Relaxed structures from a DFT study of interstitial H in amorphous In-Ga-Zn oxide (In:Ga:Zn = 1:1:2)

They can include metastable forms and reference structures, such as a clean host or a free molecule. Learned potentials proposed many of the starting structures, and made any amorphous part.

A periodic cell (Ga18HIn18O90Zn36, charge +1), relaxed in r2SCAN:
163
Lattice="12.7859 0 0 0 12.7859 0 0 0 12.7859" pbc="T T T"
O 12.26 4.574 0.01
O 11.032 7.559 0.033
In 4.889 10.237 0.133
Ga 12.677 8.414 0.164
Zn 11.081 11.461 0.275
O 12.673 10.261 0.421
O 2.898 5.574 0.493
O 4.873 12.301 0.497
In 11.481 2.252 0.557
Zn 8.49 3.139 0.607
O 6.875 9.645 0.684
O 9.662 10.227 0.745
Zn 7.229 7.629 0.765
In 10.452 5.556 0.905
O 6.645 2.614 0.967
O 7.918 12.589 1.028
In 0.973 5.492 1.217
O 1.572 12.706 1.241
O 11.211 0.286 1.352
Ga 1.278 10.898 1.386
Zn 6.27 0.689 1.5
O 0.786 7.606 1.525
O 3.043 10.321 1.481
Ga 8.095 10.841 1.487
O 10.113 3.475 1.607
In 4.488 6.396 1.641
O 8.924 6.992 1.635
Zn 10.05 8.57 1.627
O 0.27 2.568 1.937
O 11.865 5.614 2.444
Zn 4.054 11.876 2.392
O 4.713 4.543 2.566
O 6.251 7.273 2.551
Zn 6.321 3.548 2.842
In 1.385 1.148 2.949
Ga 10.913 0.35 3.119
O 1.62 4.644 3.069
O 5.423 0.207 3.234
Zn 12.468 3.866 3.235
Zn 7.955 6.248 3.17
O 3.233 7.236 3.202
Zn 12.408 7.296 3.166
O 11.12 8.695 3.228
O 0.927 10.373 3.158
O 3.203 2.062 3.304
O 7.957 4.379 3.318
O 7.973 10.275 3.26
Ga 3.29 3.884 3.449
In 3.026 9.247 3.361
O 4.973 10.161 3.389
Zn 9.614 3.472 3.521
O 9.513 1.416 3.634
H 1.791 11.547 3.787
Ga 12.064 10.071 3.939
O 10.738 11.438 3.918
In 6.393 8.69 4.035
O 2.493 12.241 3.958
O 12.42 0.879 4.102
Zn 2.095 6.147 4.334
Ga 4.46 1.266 4.559
O 5.688 2.681 4.577
O 11.156 3.88 4.619
Ga 9.074 10.831 4.592
Zn 5.998 11.511 4.632
O 8.074 7.372 4.803
O 0.337 6.67 4.926
O 3.192 4.682 5.188
Ga 8.904 1.14 5.312
O 2.921 9.622 5.432
Zn 11.581 5.492 5.538
O 8.21 12.26 5.502
O 12.556 9.636 5.663
O 6.749 9.961 5.672
O 5.145 7.449 5.79
Zn 3.049 11.513 5.806
O 4.814 12.503 5.792
Ga 12.192 1.11 5.892
O 3.399 1.774 6.041
O 8.137 2.663 5.964
Zn 9.381 8.096 6.109
O 9.691 10.023 6.141
Ga 6.375 3.164 6.185
Zn 4.511 5.64 6.243
Zn 7.051 6.542 6.206
O 10.412 1.355 6.473
In 0.372 7.911 6.636
Ga 3.79 8.49 6.584
O 10.998 7.176 6.663
O 0.575 2.238 6.768
O 6.334 4.907 6.756
O 12.761 12.436 6.812
In 2.531 3.428 6.867
Zn 9.557 3.415 6.904
O 2.367 7.462 7.146
In 11.634 10.771 7.103
O 10.967 4.547 7.232
Zn 8.495 11.36 7.299
Ga 6.559 9.273 7.36
O 7.757 7.83 7.55
O 1.038 4.745 7.609
In 4.332 0.704 7.664
O 2.669 11.934 7.681
O 5.761 2.354 7.762
O 4.808 9.25 7.929
Zn 1.277 0.681 7.982
O 3.808 4.899 7.956
In 12.405 3.381 8.261
O 10.226 11.567 8.379
O 0.316 9.932 8.506
O 7.343 10.444 8.531
O 7.943 0.291 8.602
In 9.994 0.85 8.552
O 2.781 1.998 8.602
In 11.021 6.169 8.57
O 0.086 7.17 8.747
O 9.152 2.801 8.792
In 2.156 6.049 8.753
Zn 5.337 4.821 9.125
Ga 1.74 11.039 9.057
O 11.824 1.549 9.172
In 7.147 2.127 9.275
O 5.141 12.446 9.325
Zn 7.82 7.29 9.404
Zn 4.565 10.451 9.439
Ga 6.948 11.844 9.732
O 9.437 6.189 9.84
Ga 12.557 8.703 9.795
O 1.098 12.577 9.83
O 11.559 4.394 9.924
O 6.207 6.337 9.921
O 10.779 9 10.079
O 2.825 10.104 10.15
Zn 10.115 10.824 10.22
Ga 3.105 2.683 10.254
O 1.894 4.096 10.449
O 3.22 6.747 10.371
Ga 12.39 0.497 10.591
O 7.282 3.797 10.554
In 9.545 3.919 10.578
O 4.585 3.759 10.748
O 5.819 10.608 10.963
O 8.401 11.521 10.952
O 6.663 1.104 11.131
Zn 0.173 3.878 11.205
Zn 5.089 7.242 11.188
Zn 2.622 8.471 11.199
O 11.14 12.15 11.228
Zn 9.894 7.681 11.258
O 7.992 8.011 11.313
O 0.709 8.309 11.303
Zn 4.887 0.184 11.391
O 3.336 1.378 11.518
Zn 3.255 5.131 11.519
Zn 7.242 5.555 11.548
Zn 7.587 9.842 11.57
O 0.161 1.803 11.809
Zn 5.997 2.923 11.911
Zn 8.479 0.457 12.045
O 9.618 2.114 11.961
O 8.927 4.911 12.353
O 4.156 8.414 12.384
Zn 1.816 0.96 12.49
O 5.939 6.29 12.783

A periodic cell (Ga18HIn18O90Zn36, charge +1), relaxed in HSE06:
163
Lattice="12.7859 0 0 0 12.7859 0 0 0 12.7859" pbc="T T T"
O 12.325 4.69 0.013
O 5.946 6.29 0.002
O 11.044 7.589 0.023
Ga 12.684 8.441 0.138
In 4.924 10.238 0.191
Zn 11.092 11.442 0.277
O 12.725 10.294 0.383
O 4.865 12.301 0.414
O 2.935 5.602 0.501
In 11.435 2.171 0.577
Zn 8.493 3.181 0.651
O 6.9 9.631 0.683
Zn 7.244 7.61 0.783
O 9.684 10.216 0.752
In 10.497 5.57 0.881
O 6.651 2.571 0.962
O 7.907 12.557 1.049
In 1.012 5.572 1.215
O 1.778 12.713 1.33
O 11.271 0.231 1.411
Ga 1.273 10.889 1.429
Zn 6.255 0.641 1.502
O 0.788 7.659 1.512
O 3.05 10.352 1.517
Ga 8.122 10.814 1.499
O 10.17 3.479 1.591
O 8.953 6.977 1.627
Zn 10.066 8.561 1.647
In 4.526 6.347 1.675
O 0.248 2.533 1.918
Zn 3.738 12.221 2.095
O 11.873 5.658 2.433
O 4.699 4.5 2.593
O 6.289 7.203 2.56
Zn 6.305 3.49 2.836
In 1.309 1.171 3.024
O 1.607 4.657 3.039
O 5.222 0.155 3.137
Ga 10.892 0.323 3.163
Zn 12.438 3.897 3.163
O 7.972 4.325 3.176
Zn 7.991 6.197 3.155
O 3.23 7.234 3.169
Zn 12.425 7.324 3.165
O 11.125 8.7 3.249
O 0.876 10.408 3.169
O 3.139 2.061 3.33
In 3.152 9.251 3.335
O 5.1 9.994 3.306
O 8.055 10.216 3.257
Zn 9.62 3.446 3.509
Ga 3.249 3.877 3.451
O 9.495 1.398 3.635
H 1.686 11.564 3.833
In 6.516 8.642 4.017
Ga 12.04 10.08 3.969
O 10.722 11.438 3.976
O 12.358 0.932 4.146
O 2.328 12.294 4.052
Zn 2.094 6.155 4.316
Ga 4.428 1.238 4.541
O 5.738 2.569 4.548
Zn 5.751 11.384 4.533
O 11.154 3.9 4.588
Ga 9.04 10.833 4.646
O 8.109 7.319 4.805
O 0.343 6.676 4.928
O 3.155 4.672 5.186
Ga 8.923 1.156 5.331
O 2.996 9.648 5.379
Zn 11.574 5.489 5.528
O 6.771 9.972 5.636
O 8.278 12.28 5.564
O 12.555 9.642 5.688
O 4.76 12.484 5.749
O 5.138 7.43 5.786
Zn 2.943 11.537 5.812
Ga 12.188 1.133 5.938
O 8.171 2.7 5.936
O 3.441 1.811 6.055
Ga 6.391 3.123 6.15
Zn 9.386 8.088 6.125
Zn 4.52 5.611 6.199
Zn 7.027 6.554 6.218
O 9.699 10.01 6.171
O 10.418 1.397 6.508
O 6.321 4.877 6.633
In 0.346 7.904 6.625
Ga 3.808 8.501 6.555
O 10.997 7.15 6.667
O 0.588 2.244 6.809
O 12.749 12.448 6.828
In 2.55 3.433 6.899
Zn 9.573 3.419 6.936
O 2.353 7.519 7.132
In 11.633 10.783 7.114
O 11.007 4.535 7.245
Ga 6.574 9.305 7.33
Zn 8.514 11.385 7.334
O 7.742 7.839 7.541
In 4.35 0.697 7.635
O 5.807 2.312 7.732
O 1.075 4.731 7.675
O 2.655 11.95 7.686
O 3.817 4.928 7.945
O 4.827 9.259 7.896
Zn 1.295 0.693 7.997
In 12.425 3.389 8.298
O 10.246 11.597 8.389
O 0.3 9.956 8.519
O 7.335 10.461 8.527
O 7.969 0.307 8.642
In 10.001 0.869 8.568
O 2.824 1.996 8.608
In 11.032 6.153 8.573
In 2.183 6.107 8.713
O 0.076 7.182 8.729
O 9.148 2.811 8.813
Ga 1.731 11.049 9.056
O 11.817 1.567 9.205
Zn 5.266 4.852 9.192
In 7.148 2.137 9.275
O 5.144 12.438 9.284
Zn 7.822 7.282 9.393
Zn 4.583 10.438 9.426
Ga 6.952 11.856 9.74
O 9.45 6.193 9.824
Ga 12.554 8.709 9.784
O 1.094 12.585 9.831
O 11.547 4.377 9.947
O 6.212 6.33 9.934
O 10.786 9.014 10.082
O 2.832 10.101 10.104
Zn 10.12 10.84 10.223
Ga 3.103 2.658 10.274
O 3.216 6.733 10.366
O 1.884 4.034 10.506
Ga 12.393 0.492 10.597
O 7.296 3.769 10.593
In 9.545 3.899 10.602
O 4.579 3.74 10.76
O 5.814 10.638 10.967
O 8.401 11.512 10.958
O 6.646 1.083 11.098
Zn 0.154 3.879 11.245
Zn 5.097 7.243 11.216
Zn 9.895 7.697 11.249
Zn 2.633 8.489 11.177
O 11.149 12.153 11.244
Zn 4.855 0.152 11.319
O 7.993 8.012 11.291
O 0.717 8.324 11.284
O 3.317 1.362 11.539
Zn 3.213 5.119 11.523
Zn 7.257 5.554 11.548
Zn 7.561 9.835 11.556
O 0.133 1.773 11.856
Zn 5.998 2.886 11.914
O 9.609 2.095 11.996
Zn 8.434 0.447 12.055
O 8.957 4.915 12.354
O 4.168 8.469 12.352
Zn 1.796 1.03 12.557

A periodic cell (Ga18HIn18O90Zn36, charge +1), relaxed in r2SCAN:
163
Lattice="12.7859 0 0 0 12.7859 0 0 0 12.7859" pbc="T T T"
O 5.996 6.345 0.001
O 10.998 7.52 0.048
O 12.395 4.746 0.129
Ga 12.641 8.362 0.207
In 4.876 10.253 0.153
Zn 11.1 11.364 0.274
O 3.104 5.59 0.409
O 12.678 10.189 0.474
O 4.879 12.328 0.533
In 11.463 2.054 0.552
Zn 8.512 3.115 0.625
O 6.868 9.655 0.675
O 9.648 10.172 0.736
Zn 7.28 7.658 0.785
O 6.664 2.627 0.988
In 10.484 5.537 0.954
O 7.95 12.583 1.023
In 1.219 5.588 1.123
O 1.51 12.658 1.203
O 11.168 0.164 1.383
O 3.077 10.285 1.442
Ga 1.312 10.861 1.402
Zn 6.316 0.701 1.519
Ga 8.102 10.835 1.482
O 10.191 3.369 1.552
O 0.575 7.472 1.641
In 4.597 6.43 1.668
O 8.931 6.977 1.666
Zn 10.047 8.554 1.674
O 0.335 2.393 1.867
Zn 4.142 11.88 2.435
O 6.322 7.289 2.591
O 4.823 4.624 2.659
O 11.421 5.392 2.832
Zn 6.405 3.546 2.943
In 1.496 1.003 2.982
Zn 12.609 3.826 3.006
O 1.657 4.722 2.976
O 3.222 7.3 3.119
O 0.979 10.294 3.141
Ga 10.997 0.271 3.163
O 3.225 2.156 3.183
Zn 8.02 6.231 3.23
O 5.593 0.224 3.268
O 8.122 4.338 3.343
Zn 12.181 7.071 3.3
O 11.101 8.634 3.286
O 7.988 10.269 3.26
Ga 3.346 3.931 3.435
In 3.006 9.329 3.389
O 4.99 10.178 3.414
Zn 9.871 3.53 3.484
O 9.702 1.472 3.712
Ga 12.125 10.004 3.897
O 10.766 11.358 3.888
O 2.895 12.454 3.912
O 12.531 0.714 4.149
In 6.408 8.725 4.055
Zn 2.108 6.242 4.269
Ga 4.345 1.174 4.472
O 5.592 2.683 4.589
Ga 9.096 10.844 4.577
O 11.678 3.413 4.735
Zn 6.077 11.58 4.658
O 8.063 7.356 4.868
O 0.339 6.589 5.015
O 3.113 4.714 5.159
Ga 8.874 1.218 5.304
O 2.922 9.632 5.46
O 8.242 12.307 5.464
Ga 12.015 1.725 5.604
O 12.596 9.69 5.651
O 6.751 9.983 5.698
Zn 3.112 11.542 5.657
Zn 12.29 4.989 5.753
O 5.099 7.449 5.803
H 0.259 12.189 5.86
O 4.89 12.525 5.855
O 3.32 1.75 5.99
O 8.068 2.716 5.981
Ga 6.283 3.158 6.191
Zn 4.429 5.66 6.219
Zn 6.974 6.561 6.249
Zn 9.342 8.093 6.172
O 9.619 10.049 6.154
O 10.36 1.506 6.49
Ga 3.765 8.508 6.618
O 12.538 12.457 6.64
In 0.326 7.955 6.681
O 0.517 2.229 6.831
In 2.498 3.407 6.831
O 6.24 4.913 6.797
Zn 9.463 3.5 6.97
O 10.993 7.574 6.998
O 2.324 7.479 7.148
In 11.5 10.655 7.104
O 10.958 4.597 7.202
Zn 8.429 11.414 7.285
O 0.909 4.766 7.431
Ga 6.537 9.31 7.391
O 2.534 11.95 7.527
In 4.274 0.707 7.636
O 7.699 7.842 7.587
O 5.68 2.409 7.804
Zn 1.19 0.672 7.865
O 3.692 4.886 7.922
O 4.792 9.246 7.966
In 12.382 3.389 8.37
O 10.2 11.602 8.382
In 9.947 0.886 8.516
O 0.259 9.856 8.463
O 7.298 10.509 8.542
O 7.9 0.341 8.58
O 2.72 2.006 8.57
In 10.985 6.223 8.589
In 2.073 6.043 8.725
O 9.11 2.853 8.81
O 0.122 7.091 8.86
Ga 1.692 11.01 8.927
Zn 5.291 4.814 9.011
O 11.753 1.561 9.195
In 7.096 2.164 9.289
O 5.061 12.469 9.313
Zn 7.788 7.26 9.42
Zn 4.537 10.478 9.457
O 0.99 12.548 9.653
Ga 12.565 8.665 9.842
Ga 6.9 11.914 9.751
O 6.197 6.248 9.918
O 9.406 6.156 9.869
O 11.557 4.41 9.995
O 2.759 10.095 10.049
Ga 3.064 2.67 10.224
O 10.8 9.01 10.153
Zn 10.115 10.837 10.224
O 3.225 6.746 10.3
O 1.842 4.107 10.399
Ga 12.383 0.481 10.565
In 9.54 3.905 10.622
O 4.585 3.71 10.68
O 7.308 3.738 10.669
O 8.395 11.533 10.93
O 5.788 10.687 10.977
O 6.633 1.053 11.104
Zn 2.63 8.473 11.13
Zn 5.122 7.241 11.161
Zn 0.161 3.919 11.314
Zn 9.858 7.689 11.283
O 7.962 8.04 11.28
O 11.175 12.124 11.26
Zn 4.83 0.184 11.416
Zn 3.327 5.134 11.405
O 0.724 8.279 11.363
O 3.27 1.385 11.514
Zn 7.55 9.868 11.546
Zn 7.244 5.511 11.58
O 0.14 1.82 11.774
Zn 5.978 2.888 11.938
Zn 8.479 0.433 12.034
O 9.626 2.067 11.951
O 4.182 8.455 12.275
O 8.96 4.897 12.404
Zn 1.786 1.04 12.576

A periodic cell (Ga18HIn18O90Zn36, charge +1), relaxed in HSE06:
163
Lattice="12.7859 0 0 0 12.7859 0 0 0 12.7859" pbc="T T T"
O 6.001 6.348 0.009
O 10.999 7.524 0.035
O 12.438 4.792 0.151
Ga 12.641 8.362 0.195
In 4.877 10.249 0.164
Zn 11.119 11.348 0.284
O 3.131 5.617 0.404
O 12.7 10.181 0.489
O 4.88 12.306 0.549
In 11.443 2.005 0.57
Zn 8.52 3.121 0.618
O 6.869 9.662 0.669
O 9.655 10.167 0.74
Zn 7.28 7.663 0.787
In 10.505 5.542 0.932
O 6.671 2.616 0.991
O 7.948 12.572 1.022
In 1.261 5.629 1.121
O 1.528 12.643 1.226
O 11.173 0.137 1.414
Ga 1.325 10.847 1.429
Zn 6.319 0.687 1.529
O 10.212 3.367 1.528
O 3.087 10.269 1.46
Ga 8.114 10.83 1.475
O 8.936 6.977 1.649
O 0.561 7.474 1.633
In 4.618 6.408 1.688
Zn 10.056 8.549 1.677
O 0.301 2.362 1.887
Zn 4.133 11.886 2.443
O 6.32 7.3 2.593
O 4.809 4.614 2.672
O 11.381 5.391 2.827
Zn 6.401 3.538 2.948
In 1.491 1.002 2.986
Zn 12.602 3.844 2.972
O 1.655 4.726 2.955
O 3.216 7.294 3.099
Ga 11.024 0.266 3.191
O 3.204 2.159 3.201
Zn 8.038 6.237 3.223
O 0.993 10.273 3.159
O 5.582 0.228 3.276
O 8.119 4.343 3.32
Zn 12.17 7.057 3.294
O 11.114 8.634 3.284
O 8.022 10.268 3.256
Ga 3.33 3.929 3.444
In 3.037 9.314 3.392
O 5.008 10.169 3.411
Zn 9.87 3.544 3.452
O 9.738 1.479 3.722
Ga 12.139 9.992 3.908
O 10.79 11.355 3.911
O 2.887 12.466 3.918
In 6.456 8.752 4.026
O 12.549 0.72 4.185
Zn 2.105 6.237 4.262
Ga 4.337 1.179 4.479
O 5.596 2.671 4.594
Ga 9.113 10.85 4.582
O 11.696 3.439 4.728
Zn 6.046 11.578 4.664
O 8.061 7.368 4.857
O 0.338 6.583 5.013
O 3.09 4.709 5.162
Ga 8.894 1.227 5.302
O 2.948 9.639 5.444
O 8.28 12.316 5.467
Ga 12.018 1.78 5.6
O 12.579 9.671 5.666
O 6.757 9.988 5.686
Zn 3.094 11.55 5.661
Zn 12.279 4.998 5.771
O 5.072 7.44 5.811
H 0.209 12.253 5.822
O 4.875 12.539 5.855
O 3.327 1.774 6.004
O 8.083 2.721 5.968
Ga 6.299 3.156 6.185
Zn 4.435 5.636 6.208
Zn 6.945 6.59 6.231
Zn 9.338 8.097 6.181
O 9.636 10.048 6.157
O 10.372 1.527 6.492
Ga 3.76 8.511 6.615
O 12.544 12.458 6.649
O 6.241 4.914 6.742
In 0.294 7.94 6.673
O 0.51 2.245 6.85
In 2.498 3.413 6.854
Zn 9.461 3.497 6.991
O 10.985 7.506 6.973
O 2.295 7.515 7.149
In 11.513 10.68 7.099
O 10.973 4.579 7.231
Zn 8.446 11.414 7.284
Ga 6.532 9.321 7.377
O 0.919 4.76 7.473
O 2.534 11.956 7.532
In 4.285 0.725 7.627
O 7.683 7.849 7.579
O 5.707 2.415 7.805
Zn 1.205 0.676 7.852
O 3.686 4.898 7.923
O 4.793 9.252 7.953
In 12.387 3.39 8.398
O 10.21 11.62 8.37
In 9.953 0.897 8.5
O 0.237 9.875 8.472
O 7.29 10.522 8.523
O 7.919 0.356 8.588
O 2.739 2.007 8.574
In 10.986 6.21 8.597
In 2.076 6.077 8.698
O 9.102 2.852 8.823
O 0.105 7.098 8.854
Ga 1.674 11.024 8.92
Zn 5.252 4.803 9.05
O 11.729 1.578 9.221
In 7.1 2.162 9.296
O 5.08 12.476 9.27
Zn 7.779 7.242 9.406
Zn 4.53 10.504 9.433
O 0.969 12.559 9.641
Ga 6.904 11.926 9.729
Ga 12.551 8.673 9.834
O 6.191 6.231 9.925
O 9.408 6.155 9.856
O 11.552 4.393 10.019
O 2.754 10.108 10.017
O 10.791 9.014 10.142
Ga 3.06 2.632 10.245
Zn 10.115 10.849 10.212
O 3.196 6.726 10.298
O 1.833 4.042 10.452
Ga 12.367 0.479 10.565
In 9.542 3.886 10.63
O 4.571 3.687 10.694
O 7.313 3.721 10.687
O 8.385 11.528 10.912
O 5.763 10.743 10.98
O 6.622 1.048 11.093
Zn 2.626 8.486 11.095
Zn 5.118 7.225 11.174
Zn 9.845 7.703 11.273
O 7.949 8.053 11.252
O 11.186 12.107 11.267
Zn 4.842 0.137 11.416
Zn 0.145 3.898 11.354
Zn 3.284 5.109 11.402
O 0.717 8.301 11.35
O 3.27 1.332 11.511
Zn 7.513 9.876 11.527
Zn 7.251 5.509 11.58
O 0.12 1.789 11.804
Zn 5.977 2.866 11.942
Zn 8.458 0.422 12.028
O 9.623 2.052 11.956
O 4.186 8.494 12.222
O 8.982 4.898 12.393
Zn 1.779 1.009 12.576

A periodic cell (Ga18HIn18O90Zn36, charge +1), relaxed in r2SCAN:
163
Lattice="12.7859 0 0 0 12.7859 0 0 0 12.7859" pbc="T T T"
O 12.216 4.46 -0.001
O 11.037 7.509 0.03
Ga 12.688 8.367 0.172
Zn 11.077 11.464 0.272
O 12.602 10.204 0.422
O 2.859 5.536 0.492
In 4.85 10.127 0.479
In 11.537 2.245 0.592
Zn 8.5 3.1 0.587
Zn 7.264 7.613 0.711
O 6.93 9.614 0.681
O 9.694 10.202 0.734
O 4.929 12.272 0.713
In 10.424 5.522 0.912
O 6.652 2.607 0.967
O 7.995 12.585 0.982
In 0.927 5.308 1.215
O 1.484 12.714 1.195
O 2.838 10.121 1.266
Ga 1.21 10.922 1.342
O 11.22 0.282 1.357
Ga 8.136 10.838 1.444
In 4.503 6.459 1.484
O 0.759 7.466 1.527
Zn 6.396 0.696 1.575
O 10.101 3.435 1.614
O 8.919 6.983 1.635
Zn 10.062 8.553 1.618
O 0.329 2.555 1.997
H 2.121 7.452 2.326
O 11.837 5.53 2.449
O 6.196 7.327 2.505
Zn 4.249 12.009 2.548
O 4.72 4.712 2.602
Zn 6.273 3.589 2.842
O 4.931 10.072 2.913
In 1.5 1.058 2.971
O 2.882 7.404 3
Ga 10.974 0.366 3.128
O 1.614 4.676 3.112
O 0.906 10.396 3.118
O 3.27 2.151 3.201
Zn 7.877 6.279 3.157
Zn 12.309 7.22 3.17
O 11.114 8.689 3.239
O 8.01 10.315 3.243
Zn 12.458 3.79 3.308
O 7.927 4.408 3.319
In 2.917 9.541 3.343
O 5.727 0.274 3.388
Ga 3.32 3.946 3.449
Zn 9.578 3.484 3.51
O 9.551 1.412 3.64
In 6.389 8.846 3.903
Ga 12.101 10.061 3.926
O 10.793 11.448 3.922
O 2.89 12.427 3.899
O 12.478 0.899 4.111
Zn 2.015 6.125 4.422
Ga 4.385 1.248 4.53
O 5.574 2.768 4.578
Ga 9.15 10.826 4.558
O 11.106 3.88 4.651
O 8.029 7.475 4.738
O 0.266 6.679 4.949
Zn 6.329 11.838 4.86
O 3.176 4.741 5.197
Ga 8.937 1.162 5.315
O 3.039 9.72 5.396
O 8.264 12.257 5.498
Zn 11.528 5.499 5.566
O 6.616 10.025 5.615
O 5.077 7.468 5.717
O 12.565 9.639 5.662
Zn 3.062 11.636 5.727
Ga 12.219 1.128 5.894
O 4.891 12.582 5.869
O 3.33 1.775 6.025
O 8.121 2.661 5.959
Ga 6.357 3.206 6.148
Zn 6.981 6.628 6.112
Zn 9.339 8.096 6.102
O 9.683 10.028 6.136
Zn 4.519 5.662 6.25
O 10.431 1.371 6.472
Ga 3.79 8.538 6.567
O 6.354 4.958 6.694
O 10.951 7.193 6.695
In 0.318 7.918 6.666
O 0.574 2.263 6.791
O 12.748 12.462 6.842
In 2.537 3.441 6.884
Zn 9.56 3.427 6.887
O 2.346 7.502 7.088
In 11.658 10.775 7.107
O 10.962 4.566 7.259
Ga 6.522 9.332 7.322
Zn 8.554 11.324 7.325
O 7.714 7.878 7.499
O 1.061 4.765 7.644
O 2.656 11.939 7.646
In 4.335 0.732 7.67
O 5.744 2.441 7.767
Zn 1.29 0.681 7.999
O 3.81 4.922 7.951
O 4.802 9.228 7.956
In 12.413 3.404 8.274
O 10.25 11.559 8.395
O 7.984 0.324 8.508
In 10.044 0.854 8.547
O 0.316 9.909 8.498
O 7.314 10.47 8.525
O 2.8 1.985 8.615
In 11.005 6.186 8.609
In 2.185 6.117 8.727
O 9.189 2.805 8.781
O 0.087 7.172 8.76
Ga 1.764 11.012 9.022
Zn 5.324 4.767 9.121
O 11.855 1.562 9.202
In 7.175 2.145 9.226
O 5.176 12.395 9.243
Zn 7.8 7.311 9.354
Zn 4.574 10.454 9.487
Ga 6.971 11.957 9.662
Ga 12.594 8.703 9.83
O 1.101 12.53 9.838
O 11.575 4.41 9.941
O 9.407 6.205 9.854
O 6.225 6.285 9.883
O 10.813 8.995 10.113
O 2.81 10.008 10.093
Zn 10.096 10.795 10.238
Ga 3.158 2.591 10.294
O 3.231 6.73 10.392
O 1.922 3.978 10.509
Ga 12.401 0.468 10.605
O 7.316 3.724 10.581
In 9.584 3.877 10.592
O 4.608 3.715 10.757
O 8.355 11.501 10.897
O 6.694 1.016 11.058
Zn 0.18 3.785 11.192
Zn 5.121 7.184 11.172
O 7.953 8.091 11.23
O 5.608 10.72 11.17
O 11.095 12.167 11.223
Zn 9.852 7.716 11.276
O 0.756 8.28 11.33
Zn 2.686 8.474 11.296
O 3.45 1.246 11.512
Zn 3.228 5.089 11.508
Zn 7.276 5.497 11.48
Zn 7.394 9.888 11.524
Zn 4.978 12.744 11.528
O 0.2 1.755 11.825
Zn 6.006 2.828 11.896
Zn 8.533 0.436 11.993
O 9.653 2.097 11.951
O 8.942 4.886 12.342
Zn 1.89 0.899 12.45
O 4.224 8.264 12.504
O 6.024 6.229 12.745
